Relaxed crystal structures

SrBiAs (P21/m), relaxed in r2SCAN:
{"group": "P2_1/m", "cell": {"a": 4.559, "b": 4.391, "c": 9.472, "beta": 103.32}, "sites": [["Sr", "2e", 0.0909, 0.25, 0.19], ["Bi", "2e", 0.7269, 0.25, 0.4874], ["As", "2e", 0.4661, 0.25, 0.9271]]}

SrBi2 (Cmcm), relaxed in r2SCAN:
{"group": "Cmcm", "cell": {"a": 4.94, "b": 18.111, "c": 4.575}, "sites": [["Sr", "4c", 0, 0.1037, 0.25], ["Bi", "4c", 0, 0.4409, 0.25], ["Bi", "4c", 0, 0.7425, 0.25]]}

SrIn6Bi (P4/mmm), relaxed in r2SCAN:
{"group": "P4/mmm", "cell": {"a": 4.736, "c": 10.083}, "sites": [["Sr", "1a", 0, 0, 0], ["Bi", "1c", 0.5, 0.5, 0], ["In", "4i", 0, 0.5, 0.2682], ["In", "1b", 0, 0, 0.5], ["In", "1d", 0.5, 0.5, 0.5]]}

SrBi7 (Pm-3m), relaxed in r2SCAN:
{"group": "Pm-3m", "cell": {"a": 6.589}, "sites": [["Sr", "1a", 0, 0, 0], ["Bi", "3d", 0.5, 0, 0], ["Bi", "3c", 0, 0.5, 0.5], ["Bi", "1b", 0.5, 0.5, 0.5]]}

Bi (Pm-3m), relaxed in r2SCAN:
{"group": "Pm-3m", "cell": {"a": 3.253}, "sites": [["Bi", "1a", 0, 0, 0]]}

SrBi7Te2 (R-3m), relaxed in r2SCAN:
{"group": "R-3m", "cell": {"a": 4.7, "c": 55.301}, "sites": [["Sr", "3a", 0, 0, 0], ["Te", "6c", 0, 0, 0.2981], ["Bi", "6c", 0, 0, 0.4038], ["Bi", "6c", 0, 0, 0.1009], ["Bi", "6c", 0, 0, 0.1985], ["Bi", "3b", 0, 0, 0.5]]}

SrBi4Te3 (Pm-3m), relaxed in r2SCAN:
{"group": "Pm-3m", "cell": {"a": 6.543}, "sites": [["Sr", "1a", 0, 0, 0], ["Te", "3d", 0.5, 0, 0], ["Bi", "3c", 0, 0.5, 0.5], ["Bi", "1b", 0.5, 0.5, 0.5]]}

SrBi3Te4 (Pm-3m), relaxed in r2SCAN:
{"group": "Pm-3m", "cell": {"a": 6.53}, "sites": [["Sr", "1a", 0, 0, 0], ["Te", "3d", 0.5, 0, 0], ["Bi", "3c", 0, 0.5, 0.5], ["Te", "1b", 0.5, 0.5, 0.5]]}

SrPb3Bi4 (Pm-3m), relaxed in r2SCAN:
{"group": "Pm-3m", "cell": {"a": 6.575}, "sites": [["Sr", "1a", 0, 0, 0], ["Bi", "3d", 0.5, 0, 0], ["Pb", "3c", 0, 0.5, 0.5], ["Bi", "1b", 0.5, 0.5, 0.5]]}

SrSn2As2 (R-3m), relaxed in PBE:
{"group": "R-3m", "cell": {"a": 4.275, "c": 27.254}, "sites": [["Sr", "3a", 0, 0, 0], ["Sn", "6c", 0, 0, 0.21], ["As", "6c", 0, 0, 0.4063]]}

SrSn4As5 (R-3m), relaxed in r2SCAN:
{"group": "R-3m", "cell": {"a": 4.102, "c": 51.325}, "sites": [["Sr", "3a", 0, 0, 0], ["As", "6c", 0, 0, 0.2933], ["Sn", "6c", 0, 0, 0.4015], ["As", "6c", 0, 0, 0.105], ["Sn", "6c", 0, 0, 0.1996], ["As", "3b", 0, 0, 0.5]]}

SrBi3 (Pm-3n), relaxed in PBE:
{"group": "Pm-3n", "cell": {"a": 6.458}, "sites": [["Sr", "2a", 0, 0, 0], ["Bi", "6c", 0.25, 0, 0.5]]}

SrCd6Bi (P4/mmm), relaxed in PBE:
{"group": "P4/mmm", "cell": {"a": 4.826, "c": 8.912}, "sites": [["Sr", "1a", 0, 0, 0], ["Bi", "1c", 0.5, 0.5, 0], ["Cd", "4i", 0, 0.5, 0.2819], ["Cd", "1b", 0, 0, 0.5], ["Cd", "1d", 0.5, 0.5, 0.5]]}

SrBi5 (P4/mmm), relaxed in r2SCAN:
{"group": "P4/mmm", "cell": {"a": 4.783, "c": 8.768}, "sites": [["Sr", "1a", 0, 0, 0], ["Bi", "1c", 0.5, 0.5, 0], ["Bi", "4i", 0, 0.5, 0.3169]]}

SrPd2Bi2 (P4/nmm), relaxed in PBE:
{"group": "P4/nmm", "origin": 2, "cell": {"a": 4.89, "c": 11.002}, "sites": [["Sr", "2c", 0.25, 0.25, 0.2348], ["Pd", "2a", 0.75, 0.25, 0], ["Pd", "2c", 0.25, 0.25, 0.6294], ["Bi", "2b", 0.75, 0.25, 0.5], ["Bi", "2c", 0.25, 0.25, 0.8766]]}

SrBi6Te (P4/mmm), relaxed in r2SCAN:
{"group": "P4/mmm", "cell": {"a": 6.619, "c": 6.478}, "sites": [["Sr", "1a", 0, 0, 0], ["Te", "1b", 0, 0, 0.5], ["Bi", "2f", 0, 0.5, 0], ["Bi", "2e", 0, 0.5, 0.5], ["Bi", "1c", 0.5, 0.5, 0], ["Bi", "1d", 0.5, 0.5, 0.5]]}
